Relaxed structures: Fd-3m Ge(110) on Fdd2 Sr3As4(010)

4 cells of Ge(110) on 2 of Sr3As4(010), with [1-10] along [101]; the film is strained by +1.4% and −3.1% in the plane and +0.9% along its normal. The learned potential PET-MAD placed the film on the substrate, for up to three pairs of terminations. DFT then relaxed up to 6 Å on each side of the interface, with the rest of the substrate held and the rest of the film rigid, and the same atoms of each slab alone.

The interface (As40Ge88H8Sr30), relaxed in r2SCAN+rVV10:
166
Lattice="2.9918 7.4358 0 -8.9755 7.4358 0 0 0 57.6" pbc="T T F"
As -1.534 4.974 6.685
As -4.526 12.409 6.685
Sr -4.499 3.936 6.782
Sr 1.485 3.936 6.782
As -6.03 8.73 7.902
As -0.046 8.73 7.902
As -6.018 6.245 8.173
As -0.034 6.245 8.173
Sr -2.989 7.372 8.25
Sr -5.981 14.808 8.25
As -7.562 9.878 9.516
As -1.579 9.878 9.516
Sr -1.609 3.7 9.593
Sr -4.6 11.135 9.593
Sr -6.155 7.476 11.101
Sr -0.172 7.476 11.101
As -3.116 6.129 11.169
As -6.107 13.565 11.169
As -1.482 2.44 12.537
As -4.474 9.876 12.537
Sr -4.48 3.718 12.58
As -1.482 4.996 12.622
Sr -7.472 11.154 12.58
As -4.474 12.432 12.622
As -6.093 8.713 14.006
As -0.109 8.713 14.006
Sr -3.142 7.404 14.062
Sr 2.841 7.404 14.062
Sr -1.646 3.686 15.57
As -4.597 4.995 15.626
As 1.387 4.995 15.626
Sr -4.638 11.122 15.57
As 0.014 1.278 17.01
As -2.978 8.714 17.01
As -2.978 6.158 17.095
Sr -5.976 7.436 17.053
Sr 0.008 7.436 17.053
As -5.969 13.593 17.095
As -1.605 2.441 18.479
Sr 1.345 3.75 18.535
As -4.597 9.877 18.479
Sr -1.646 11.186 18.535
Sr -3.142 7.468 20.042
Sr 2.841 7.468 20.042
As -6.093 6.159 20.099
As -0.109 6.159 20.099
Sr -1.488 3.718 21.525
As -7.465 9.876 21.483
As -1.482 9.876 21.483
Sr -4.48 11.154 21.525
As -4.474 4.996 21.567
As 1.51 4.996 21.567
As -0.083 1.279 22.963
Sr -6.114 7.386 23.005
Sr -0.145 7.386 22.999
As -3.081 8.71 22.962
Sr 1.468 3.78 24.416
Sr -1.585 11.118 24.508
As -1.506 4.94 24.622
As -4.477 12.403 24.663
As -5.756 8.717 25.836
As 0.161 8.569 25.895
As 0.127 6.109 26.114
As -5.864 6.197 26.101
Sr -2.887 7.359 26.099
Sr -8.807 7.476 26.096
As -7.289 10.059 27.166
As -1.371 9.771 27.372
Sr -1.461 3.667 27.484
Sr -4.435 11.175 27.583
Ge -3.391 5.45 29.296
Ge -4.337 7.754 29.318
Ge -5.716 14.059 29.32
Ge -0.69 1.496 29.514
Ge -2.164 9.024 29.59
Ge -7.646 10.313 29.584
Ge 1.186 5.354 29.731
Ge -2.228 11.428 30.013
Ge -2.42 4.642 31.521
Ge -5.493 7.911 31.487
Ge -1.743 2.264 31.58
Ge -0.326 5.998 31.551
Ge -7.628 6.616 31.562
Ge -0.809 8.4 31.602
Ge -6.055 10.293 31.574
Ge -4.006 11.722 31.642
Ge -0.492 1.946 33.639
Ge -3.666 5.115 33.59
Ge 0.992 5.651 33.616
Ge -4.274 7.478 33.59
Ge -2.199 8.812 33.586
Ge -7.405 10.733 33.591
Ge -5.925 14.463 33.599
Ge -2.715 11.182 33.664
Ge -1.819 2.354 35.632
Ge -2.374 4.71 35.632
Ge -0.323 6.072 35.632
Ge -7.61 6.569 35.632
Ge -5.559 7.931 35.632
Ge -0.878 8.428 35.632
Ge -6.114 10.287 35.632
Ge -4.063 11.649 35.632
Ge -3.689 5.143 37.649
Ge -2.193 8.861 37.649
Ge -7.428 10.72 37.649
Ge -5.932 14.438 37.649
Ge -0.504 1.922 37.65
Ge 0.991 5.64 37.65
Ge -4.244 7.499 37.65
Ge -2.748 11.217 37.65
Ge -1.819 2.354 39.667
Ge -2.374 4.71 39.668
Ge -0.323 6.072 39.667
Ge -7.61 6.569 39.668
Ge -5.559 7.931 39.667
Ge -0.878 8.428 39.668
Ge -6.114 10.287 39.668
Ge -4.063 11.649 39.667
Ge -0.504 1.922 41.686
Ge -3.689 5.143 41.685
Ge 0.991 5.64 41.686
Ge -4.244 7.499 41.686
Ge -2.193 8.861 41.685
Ge -7.428 10.72 41.685
Ge -2.748 11.217 41.686
Ge -5.932 14.438 41.685
Ge -1.819 2.354 43.703
Ge -2.374 4.71 43.704
Ge -0.323 6.072 43.703
Ge -7.61 6.569 43.704
Ge -5.559 7.931 43.703
Ge -0.878 8.428 43.704
Ge -6.114 10.287 43.704
Ge -4.063 11.649 43.703
Ge -0.503 1.922 45.719
Ge -3.687 5.142 45.721
Ge 0.993 5.64 45.719
Ge -4.243 7.498 45.719
Ge -2.191 8.86 45.721
Ge -7.427 10.719 45.721
Ge -2.747 11.216 45.719
Ge -5.931 14.437 45.721
Ge -1.817 2.355 47.734
Ge -2.376 4.713 47.739
Ge -0.321 6.073 47.734
Ge -7.612 6.572 47.739
Ge -5.557 7.931 47.734
Ge -0.88 8.431 47.739
Ge -6.116 10.29 47.739
Ge -4.061 11.649 47.734
Ge -0.496 1.929 49.736
Ge -3.709 5.147 49.731
Ge 1 5.647 49.736
Ge -4.236 7.506 49.736
Ge -2.213 8.865 49.731
Ge -7.449 10.724 49.731
Ge -2.74 11.223 49.736
Ge -5.953 14.442 49.731
H -1.359 2.299 50.957
H -2.847 4.774 50.951
H 0.137 6.017 50.957
H -5.099 7.876 50.957
H -1.352 8.491 50.951
H -6.587 10.35 50.951
H -3.603 11.594 50.957
H -5.091 14.068 50.951

The strained slab of Fd-3m Ge(110) alone (Ge88H8), relaxed in r2SCAN+rVV10:
96
Lattice="2.9918 7.4358 0 -8.9755 7.4358 0 0 0 35.84" pbc="T T F"
Ge -0.576 2.052 7.05
Ge 0.921 5.771 7.051
Ge -4.316 7.63 7.051
Ge -2.82 11.347 7.051
Ge 1.324 3.477 7.829
Ge -3.911 5.336 7.828
Ge 2.822 7.195 7.827
Ge -2.415 9.054 7.828
Ge -1.639 2.238 9.361
Ge -2.224 4.627 9.423
Ge -0.143 5.957 9.361
Ge -7.46 6.486 9.424
Ge -5.379 7.816 9.361
Ge -0.728 8.345 9.424
Ge -5.964 10.204 9.424
Ge -3.883 11.534 9.361
Ge -0.362 1.845 11.429
Ge 1.134 5.564 11.429
Ge -4.102 7.423 11.429
Ge -2.606 11.14 11.429
Ge -3.535 5.06 11.467
Ge -2.039 8.778 11.467
Ge -7.275 10.637 11.467
Ge -5.778 14.354 11.467
Ge -1.656 2.271 13.473
Ge -2.212 4.627 13.473
Ge -0.16 5.989 13.473
Ge -7.447 6.486 13.473
Ge -5.396 7.848 13.473
Ge -0.716 8.345 13.473
Ge -5.951 10.204 13.473
Ge -3.9 11.566 13.473
Ge -0.342 1.839 15.491
Ge -3.526 5.06 15.491
Ge 1.154 5.557 15.491
Ge -4.081 7.416 15.491
Ge -2.03 8.778 15.491
Ge -7.266 10.637 15.491
Ge -2.586 11.134 15.491
Ge -5.77 14.354 15.491
Ge -1.656 2.271 17.509
Ge -2.212 4.627 17.509
Ge -0.16 5.989 17.509
Ge -7.447 6.486 17.509
Ge -5.396 7.848 17.509
Ge -0.716 8.345 17.509
Ge -5.951 10.204 17.509
Ge -3.9 11.566 17.509
Ge -0.342 1.839 19.527
Ge -3.526 5.06 19.527
Ge 1.154 5.557 19.527
Ge -4.081 7.416 19.527
Ge -2.03 8.778 19.527
Ge -7.266 10.637 19.527
Ge -2.586 11.134 19.527
Ge -5.77 14.354 19.527
Ge -1.656 2.271 21.544
Ge -2.212 4.627 21.545
Ge -0.16 5.989 21.544
Ge -7.447 6.486 21.545
Ge -5.396 7.848 21.544
Ge -0.716 8.345 21.545
Ge -5.951 10.204 21.545
Ge -3.9 11.566 21.544
Ge -0.34 1.839 23.561
Ge -3.524 5.059 23.562
Ge 1.156 5.557 23.561
Ge -4.08 7.415 23.561
Ge -2.028 8.777 23.562
Ge -7.264 10.636 23.562
Ge -2.584 11.133 23.561
Ge -5.768 14.354 23.562
Ge -1.654 2.272 25.575
Ge -2.213 4.63 25.581
Ge -0.158 5.99 25.575
Ge -7.449 6.489 25.581
Ge -5.394 7.848 25.575
Ge -0.717 8.348 25.581
Ge -5.953 10.207 25.581
Ge -3.898 11.566 25.575
Ge -0.333 1.846 27.577
Ge -3.546 5.064 27.572
Ge 1.163 5.564 27.577
Ge -4.073 7.423 27.577
Ge -2.05 8.782 27.572
Ge -7.286 10.641 27.572
Ge -2.577 11.14 27.577
Ge -5.79 14.359 27.572
H -1.196 2.216 28.798
H -2.685 4.691 28.792
H 0.3 5.934 28.798
H -4.936 7.793 28.798
H -1.189 8.408 28.792
H -6.424 10.267 28.792
H -3.44 11.511 28.798
H -4.928 13.985 28.792
